Relaxed structures: P-3m1 ZrSe2(0001) on Pnma MoO3(100)

6 cells of ZrSe2(0001) on 5 of MoO3(100), with [11-20] along [010]; the film is strained by −1.1% and −2.9% in the plane and +2.7% along its normal. The learned potential PET-MAD placed the film on the substrate, for up to three pairs of terminations. DFT then relaxed up to 6 Å on each side of the interface, with the rest of the substrate held and the rest of the film rigid, and the same atoms of each slab alone.

The interface (30 Mo, 90 O, 48 Se and 24 Zr atoms), relaxed in r2SCAN+rVV10:
192
Lattice="3.6869 0 0 0 19.5073 0 0 0 60.48" pbc="T T F"
O 0.919 0.112 7.93
O 0.919 4.014 7.93
O 0.919 7.915 7.93
O 0.919 11.816 7.93
O 0.919 15.718 7.93
Mo 0.919 0.282 9.586
Mo 0.919 4.184 9.586
Mo 0.919 8.085 9.586
Mo 0.919 11.987 9.586
Mo 0.919 15.888 9.586
O 0.918 2.015 9.803
O 0.918 5.917 9.803
O 0.918 9.818 9.803
O 0.918 13.72 9.803
O 0.918 17.621 9.803
O 2.762 3.886 10.127
O 2.762 7.788 10.127
O 2.762 11.689 10.127
O 2.762 15.59 10.127
O 2.762 19.492 10.127
O 0.917 0.001 11.964
O 0.917 3.903 11.964
O 0.917 7.804 11.964
O 0.917 11.706 11.964
O 0.917 15.607 11.964
O 2.76 1.88 12.264
O 2.76 5.781 12.264
O 2.76 9.682 12.264
O 2.76 13.584 12.264
O 2.76 17.485 12.264
Mo 2.764 3.609 12.492
Mo 2.764 7.511 12.492
Mo 2.764 11.412 12.492
Mo 2.764 15.313 12.492
Mo 2.764 19.215 12.492
O 2.765 3.767 14.157
O 2.765 7.669 14.157
O 2.765 11.57 14.157
O 2.765 15.472 14.157
O 2.765 19.373 14.157
O 0.922 1.817 14.751
O 0.922 5.718 14.751
O 0.922 9.62 14.751
O 0.922 13.521 14.751
O 0.922 17.422 14.751
Mo 0.922 1.651 16.417
Mo 0.922 5.553 16.417
Mo 0.922 9.454 16.417
Mo 0.922 13.355 16.417
Mo 0.922 17.257 16.417
O 0.922 3.819 16.64
O 0.922 7.721 16.64
O 0.922 11.622 16.64
O 0.922 15.524 16.64
O 0.922 19.425 16.64
O 2.765 1.95 16.948
O 2.765 5.852 16.948
O 2.765 9.753 16.948
O 2.765 13.655 16.948
O 2.765 17.556 16.948
O 0.922 1.951 18.768
O 0.922 5.853 18.768
O 0.922 9.754 18.768
O 0.922 13.655 18.768
O 0.922 17.557 18.768
O 2.765 0.082 19.076
O 2.765 3.984 19.076
O 2.765 7.885 19.076
O 2.765 11.787 19.076
O 2.765 15.688 19.076
Mo 2.765 2.25 19.299
Mo 2.765 6.152 19.299
Mo 2.765 10.053 19.299
Mo 2.765 13.955 19.299
Mo 2.765 17.856 19.299
O 2.765 2.085 20.965
O 2.765 5.986 20.965
O 2.765 9.888 20.965
O 2.765 13.789 20.965
O 2.765 17.691 20.965
O 0.922 0.134 21.559
O 0.922 4.035 21.559
O 0.922 7.937 21.559
O 0.922 11.838 21.559
O 0.922 15.74 21.559
Mo 0.924 0.301 23.221
Mo 0.923 4.202 23.222
Mo 0.92 8.098 23.222
Mo 0.928 12.006 23.221
Mo 0.918 15.907 23.222
O 0.922 2.031 23.443
O 0.923 9.829 23.447
O 0.923 13.736 23.447
O 0.921 17.636 23.446
O 0.921 5.932 23.451
O 2.767 -0.001 23.749
O 2.766 3.911 23.747
O 2.772 11.71 23.749
O 2.763 7.802 23.755
O 2.761 15.617 23.756
O 0.921 3.9 25.586
O 0.912 7.787 25.589
O 0.933 11.693 25.563
O 0.916 15.604 25.59
O 0.926 19.497 25.566
O 2.765 1.869 25.832
O 2.762 5.76 25.929
O 2.766 9.664 25.886
O 2.767 13.575 25.884
O 2.765 17.479 25.934
Mo 2.765 3.597 26.108
Mo 2.75 7.501 26.121
Mo 2.783 11.401 26.089
Mo 2.754 15.309 26.122
Mo 2.772 19.223 26.102
O 2.816 11.575 27.748
O 2.768 3.692 27.774
O 2.732 7.682 27.781
O 2.731 15.451 27.785
O 2.784 19.457 27.755
Se 0.506 1.987 30.523
Se 2.344 5.296 30.571
Se 2.342 18.188 30.613
Se 0.507 8.546 30.669
Se 0.508 14.951 30.7
Se 2.336 11.745 30.76
Zr 2.347 0.89 32.127
Zr 0.502 4.148 32.127
Zr 2.346 7.405 32.232
Zr 0.499 17.144 32.24
Zr 0.495 10.651 32.338
Zr 2.347 13.901 32.326
Se 2.346 3.056 33.728
Se 0.504 6.268 33.797
Se 0.503 19.356 33.766
Se 2.342 9.517 33.906
Se 0.502 12.818 33.933
Se 2.345 16.1 33.873
Se 0.506 1.957 36.859
Se 2.349 5.208 36.859
Se 0.506 8.46 36.859
Se 2.349 11.711 36.859
Se 0.506 14.962 36.859
Se 2.349 18.213 36.859
Zr 2.35 0.869 38.464
Zr 0.507 4.12 38.464
Zr 2.35 7.372 38.464
Zr 0.507 10.623 38.464
Zr 2.35 13.874 38.464
Zr 0.507 17.125 38.464
Se 2.349 3.027 40.068
Se 0.505 6.279 40.068
Se 2.349 9.53 40.068
Se 0.505 12.781 40.068
Se 2.349 16.032 40.068
Se 0.505 19.284 40.068
Se 0.506 1.957 43.221
Se 2.349 5.208 43.221
Se 0.506 8.46 43.221
Se 2.349 11.711 43.221
Se 0.506 14.962 43.221
Se 2.349 18.213 43.221
Zr 2.35 0.869 44.826
Zr 0.507 4.12 44.826
Zr 2.35 7.372 44.826
Zr 0.507 10.623 44.826
Zr 2.35 13.874 44.826
Zr 0.507 17.125 44.826
Se 2.349 3.027 46.43
Se 0.505 6.279 46.43
Se 2.349 9.53 46.43
Se 0.505 12.781 46.43
Se 2.349 16.032 46.43
Se 0.505 19.284 46.43
Se 0.5 1.938 49.44
Se 2.344 5.189 49.44
Se 0.5 8.441 49.44
Se 2.344 11.692 49.44
Se 0.5 14.943 49.44
Se 2.344 18.194 49.44
Zr 2.341 0.841 51.032
Zr 0.497 4.093 51.032
Zr 2.341 7.344 51.032
Zr 0.497 10.595 51.032
Zr 2.341 13.846 51.032
Zr 0.497 17.097 51.032
Se 2.343 3.003 52.63
Se 0.5 6.254 52.63
Se 2.343 9.505 52.63
Se 0.5 12.757 52.63
Se 2.343 16.008 52.63
Se 0.5 19.259 52.63

The strained slab of P-3m1 ZrSe2(0001) alone (48 Se and 24 Zr atoms), relaxed in r2SCAN+rVV10:
72
Lattice="3.6869 0 0 0 19.5073 0 0 0 35.84" pbc="T T F"
Se 0.504 2.003 6.94
Se 2.347 5.253 6.942
Se 0.504 8.503 6.941
Se 2.348 11.756 6.939
Se 0.504 15.01 6.939
Se 2.347 18.261 6.941
Zr 2.342 0.903 8.541
Zr 0.499 4.151 8.539
Zr 2.343 7.402 8.541
Zr 0.498 10.654 8.536
Zr 2.346 13.906 8.536
Zr 0.499 17.159 8.539
Se 2.347 3.072 10.135
Se 0.504 6.321 10.135
Se 2.348 9.574 10.132
Se 0.504 12.825 10.129
Se 2.348 16.075 10.131
Se 0.504 19.329 10.134
Se 0.506 1.966 13.131
Se 2.35 5.217 13.131
Se 0.506 8.469 13.131
Se 2.35 11.72 13.131
Se 0.506 14.971 13.131
Se 2.35 18.222 13.131
Zr 2.35 0.878 14.736
Zr 0.507 4.129 14.736
Zr 2.35 7.38 14.736
Zr 0.507 10.632 14.736
Zr 2.35 13.883 14.736
Zr 0.507 17.134 14.736
Se 2.349 3.036 16.34
Se 0.506 6.288 16.34
Se 2.349 9.539 16.34
Se 0.506 12.79 16.34
Se 2.349 16.041 16.34
Se 0.506 19.292 16.34
Se 0.506 1.966 19.492
Se 2.35 5.217 19.492
Se 0.506 8.469 19.492
Se 2.35 11.72 19.492
Se 0.506 14.971 19.492
Se 2.35 18.222 19.492
Zr 2.35 0.878 21.098
Zr 0.507 4.129 21.098
Zr 2.35 7.38 21.098
Zr 0.507 10.632 21.098
Zr 2.35 13.883 21.098
Zr 0.507 17.134 21.098
Se 2.349 3.036 22.701
Se 0.506 6.288 22.701
Se 2.349 9.539 22.701
Se 0.506 12.79 22.701
Se 2.349 16.041 22.701
Se 0.506 19.292 22.701
Se 0.5 1.947 25.712
Se 2.344 5.198 25.712
Se 0.5 8.45 25.712
Se 2.344 11.701 25.712
Se 0.5 14.952 25.712
Se 2.344 18.203 25.712
Zr 2.341 0.85 27.304
Zr 0.497 4.101 27.304
Zr 2.341 7.353 27.304
Zr 0.497 10.604 27.304
Zr 2.341 13.855 27.304
Zr 0.497 17.106 27.304
Se 2.343 3.012 28.901
Se 0.5 6.263 28.901
Se 2.343 9.514 28.901
Se 0.5 12.766 28.901
Se 2.343 16.017 28.901
Se 0.5 19.268 28.901
